Relaxed structures: In0.5625Ga0.4375As0.875P0.125/In0.3125Al0.6875As on InP(001)

Each layer is strained to the substrate's lattice, and an alloy is one quasirandom cell.

A superlattice of the two layers (Al15As45Ga9In24P3), relaxed in r2SCAN:
96
Lattice="8.3226 0 0 0 8.3226 0 0 0 34.6492" pbc="T T T"
Ga 4.161 8.284 0.701
In 8.317 8.289 0.651
In 4.196 4.201 0.815
In 8.281 4.207 0.805
As 6.156 8.239 2.145
As 2.164 8.295 2.103
As 2.074 4.167 2.312
P 6.24 4.26 2.339
Ga 6.226 6.264 3.637
In 2.098 1.999 3.734
In 6.22 2.066 3.68
In 2.09 6.304 3.763
As 8.184 6.344 5.132
As 8.305 1.973 5.249
As 4.296 6.335 5.155
As 4.175 1.983 5.297
In 8.274 4.193 6.647
Ga 8.269 8.282 6.632
In 4.2 4.208 6.67
Ga 4.212 8.27 6.654
As 2.069 8.204 7.945
As 6.251 8.308 8.067
As 2.075 4.274 8.155
As 6.238 4.163 8.272
In 2.096 2.02 9.49
Ga 6.235 2.016 9.491
Ga 2.037 6.3 9.508
Ga 6.281 6.297 9.518
P 8.314 6.284 10.786
As 4.167 6.355 10.839
As 8.21 2.057 10.9
As 4.281 1.965 10.958
In 4.24 4.202 12.339
In 8.234 4.249 12.319
Ga 4.213 8.276 12.36
In 8.281 8.251 12.391
As 2.201 8.32 13.748
As 2.072 4.153 13.757
P 6.239 4.283 13.907
As 6.127 8.202 13.901
In 2.12 2.081 15.315
In 6.205 2.13 15.295
In 2.124 6.231 15.294
Ga 6.19 6.184 15.326
As 8.239 6.249 16.685
As 8.321 2.068 16.805
As 4.234 6.126 16.831
As 4.165 2.192 16.93
In 0.016 4.198 18.296
Al 4.155 4.19 18.342
In 0.002 8.281 18.31
In 4.16 8.291 18.313
As 6.158 4.26 19.749
As 2.171 4.18 19.827
As 6.244 8.232 19.847
As 2.08 8.314 19.902
Al 2.094 2.098 21.21
In 6.233 2.11 21.234
Al 2.095 6.232 21.225
Al 6.231 6.223 21.204
As 4.179 6.242 22.576
As 8.308 6.231 22.555
As 0.106 2.09 22.667
As 4.058 2.083 22.686
Al 4.164 4.192 23.959
Al 8.322 4.191 23.955
Al 4.165 8.294 23.963
Al 8.321 8.292 23.959
As 6.233 0.003 25.343
As 6.243 4.161 25.317
As 2.081 4.274 25.254
As 2.089 8.216 25.28
In 2.098 2.099 26.703
Al 6.23 2.098 26.707
Al 2.094 6.228 26.7
Al 6.23 6.228 26.696
As 0.012 6.234 27.996
As 8.225 2.089 28.112
As 4.15 6.147 28.062
As 4.263 2.178 28.177
In 0.011 4.199 29.634
Al 4.162 4.198 29.576
In 0.017 8.287 29.602
In 4.153 8.29 29.584
As 6.12 4.285 31.034
As 2.214 4.159 31.101
As 6.24 8.212 31.113
As 2.092 0.011 31.195
Al 2.127 2.105 32.519
In 6.204 2.103 32.477
Al 2.12 6.226 32.483
Al 6.205 6.232 32.504
As 0.001 6.19 33.753
As 0.084 2.139 33.869
As 4.161 6.306 33.888
As 4.088 2.015 34.005
